Relaxed surfaces of Lu5Pd4Si6 (C2/m)

Miller indices refer to the conventional cell with roughly a = 10.2 Å, b = 4.2 Å, c = 12.9 Å, beta = 101.0°. A slab's termination, or an adsorbate's site, needn't be the most stable one. Unless it was free, the lattice is the bulk crystal's, which may come from another functional.

A (20-3) slab with C added as an adsorbate (1 C, 30 Lu, 24 Pd and 36 Si atoms), relaxed in RPBE with the first 45 atoms held:
91
Lattice="8.5552 0 0 2.1388 18.3826 0 0 0 25.9205" pbc="T T F"
Lu 4.282 3.456 6.57
Lu 8.551 3.453 6.569
Lu 2.24 14.419 6.71
Lu 6.315 14.419 6.709
Lu 4.277 11.21 6.757
Si 2.139 4.912 7.735
Si 6.417 4.923 7.732
Pd 8.559 6.142 7.8
Pd 4.275 6.15 7.804
Pd 8.555 15.825 7.828
Si 4.276 8.556 7.913
Si 8.557 8.527 8.007
Pd 4.278 15.885 7.953
Si 2.119 17.122 7.987
Si 6.437 17.122 7.988
Si 2.116 9.779 8.129
Si 6.439 9.78 8.132
Pd 2.139 2.4 8.237
Pd 6.417 2.406 8.235
Si 4.28 1.183 8.505
Si 8.553 1.182 8.503
Pd 2.171 12.203 8.507
Pd 6.384 12.203 8.506
Si 8.555 13.42 8.637
Si 4.278 13.472 8.76
Lu 4.287 4.023 9.79
Lu 8.545 4.019 9.792
Lu 2.13 7.266 9.805
Lu 6.425 7.268 9.804
Lu 4.278 18.142 9.812
Lu 8.556 18.131 9.818
Lu 8.556 10.651 10.042
Lu 2.118 14.971 9.988
Lu 6.438 14.97 9.988
Lu 4.277 10.595 10.146
Si 4.289 1.246 11.214
Si 8.545 1.246 11.217
Pd 2.14 2.507 11.332
Si 8.556 13.481 11.308
Pd 6.417 2.504 11.39
Si 4.278 13.481 11.353
Pd 2.127 12.246 11.562
Pd 6.428 12.246 11.561
Si 2.141 4.883 11.722
Si 6.413 4.891 11.709
Si 4.274 6.138 11.7
Si 8.555 6.131 11.714
Pd 2.13 17.172 11.887
Pd 6.425 17.172 11.886
Pd 8.554 8.516 12.035
Si 4.278 15.911 11.955
Pd 4.277 8.51 12.085
Si 8.556 15.903 12.111
Si 2.125 9.778 12.206
Si 6.429 9.777 12.207
Lu 2.14 0.353 13.305
Lu 6.415 0.396 13.375
Lu 2.205 14.503 13.474
Lu 6.351 14.503 13.474
Lu 4.287 3.757 13.617
Lu 8.545 3.754 13.617
Lu 2.13 6.998 13.624
Lu 6.423 6.997 13.626
Lu 4.278 11.284 13.591
Lu 8.555 11.312 13.59
Si 8.555 15.993 14.764
Si 2.132 9.854 14.88
Si 6.422 9.854 14.88
Pd 2.135 17.247 14.881
Pd 6.421 17.247 14.882
Si 4.278 15.961 15.098
Pd 4.277 8.64 15.165
Pd 8.555 8.632 15.152
Si 4.287 1.261 15.34
Si 8.543 1.261 15.338
Si 2.139 2.489 15.422
Si 6.413 2.512 15.412
Si 2.106 12.313 15.435
Si 6.451 12.314 15.436
Pd 4.278 13.451 15.433
Pd 2.142 4.894 15.612
Pd 6.412 4.902 15.624
Pd 8.556 13.61 15.551
Si 4.276 6.133 15.707
Si 8.555 6.121 15.708
Lu 2.132 7.609 16.843
Lu 6.421 7.612 16.844
Lu 2.26 15.026 16.83
Lu 6.295 15.026 16.831
Lu 4.277 18.189 16.786
C 4.277 15.979 17.188

A (20-3) slab (30 Lu, 24 Pd and 36 Si atoms), relaxed in RPBE with the first 45 atoms held:
90
Lattice="8.5552 0 0 2.1388 18.3826 0 0 0 25.9205" pbc="T T F"
Lu 4.282 3.456 6.57
Lu 8.551 3.453 6.569
Lu 2.24 14.419 6.71
Lu 6.315 14.419 6.709
Lu 4.277 11.21 6.757
Si 2.139 4.912 7.735
Si 6.417 4.923 7.732
Pd 8.559 6.142 7.8
Pd 4.275 6.15 7.804
Pd 8.555 15.825 7.828
Si 4.276 8.556 7.913
Si 8.557 8.527 8.007
Pd 4.278 15.885 7.953
Si 2.119 17.122 7.987
Si 6.437 17.122 7.988
Si 2.116 9.779 8.129
Si 6.439 9.78 8.132
Pd 2.139 2.4 8.237
Pd 6.417 2.406 8.235
Si 4.28 1.183 8.505
Si 8.553 1.182 8.503
Pd 2.171 12.203 8.507
Pd 6.384 12.203 8.506
Si 8.555 13.42 8.637
Si 4.278 13.472 8.76
Lu 4.287 4.023 9.79
Lu 8.545 4.019 9.792
Lu 2.13 7.266 9.805
Lu 6.425 7.268 9.804
Lu 4.278 18.142 9.812
Lu 8.556 18.131 9.818
Lu 8.556 10.651 10.042
Lu 2.118 14.971 9.988
Lu 6.438 14.97 9.988
Lu 4.277 10.595 10.146
Si 4.289 1.246 11.214
Si 8.545 1.246 11.217
Pd 2.14 2.507 11.332
Si 8.556 13.481 11.308
Pd 6.417 2.504 11.39
Si 4.278 13.481 11.353
Pd 2.127 12.246 11.562
Pd 6.428 12.246 11.561
Si 2.141 4.883 11.722
Si 6.413 4.891 11.709
Si 4.273 6.138 11.706
Si 8.555 6.13 11.717
Pd 2.127 17.16 11.861
Pd 6.428 17.16 11.86
Pd 8.554 8.517 12.033
Pd 4.277 8.514 12.092
Si 4.278 15.922 12.068
Si 8.555 15.92 12.113
Si 2.127 9.778 12.21
Si 6.427 9.778 12.208
Lu 2.14 0.428 13.274
Lu 6.416 0.376 13.376
Lu 2.121 14.431 13.431
Lu 6.435 14.43 13.432
Lu 4.289 3.755 13.62
Lu 8.544 3.753 13.62
Lu 2.129 6.995 13.628
Lu 6.422 6.997 13.628
Lu 4.278 11.264 13.613
Lu 8.554 11.276 13.607
Si 4.278 15.934 14.659
Si 8.555 15.983 14.775
Si 2.136 9.842 14.914
Si 6.419 9.843 14.918
Pd 2.17 17.202 14.904
Pd 6.385 17.201 14.904
Pd 4.277 8.622 15.182
Pd 8.555 8.615 15.179
Si 4.297 1.243 15.296
Si 8.536 1.243 15.293
Si 6.414 2.492 15.42
Si 2.12 12.283 15.437
Si 6.436 12.283 15.441
Si 2.14 2.465 15.519
Pd 4.278 13.522 15.468
Pd 2.14 4.87 15.615
Pd 6.412 4.879 15.622
Pd 8.556 13.581 15.593
Si 4.276 6.109 15.693
Si 8.554 6.1 15.692
Lu 2.243 14.994 16.708
Lu 6.312 14.994 16.709
Lu 4.277 18.193 16.674
Lu 2.134 7.566 16.848
Lu 6.419 7.57 16.85
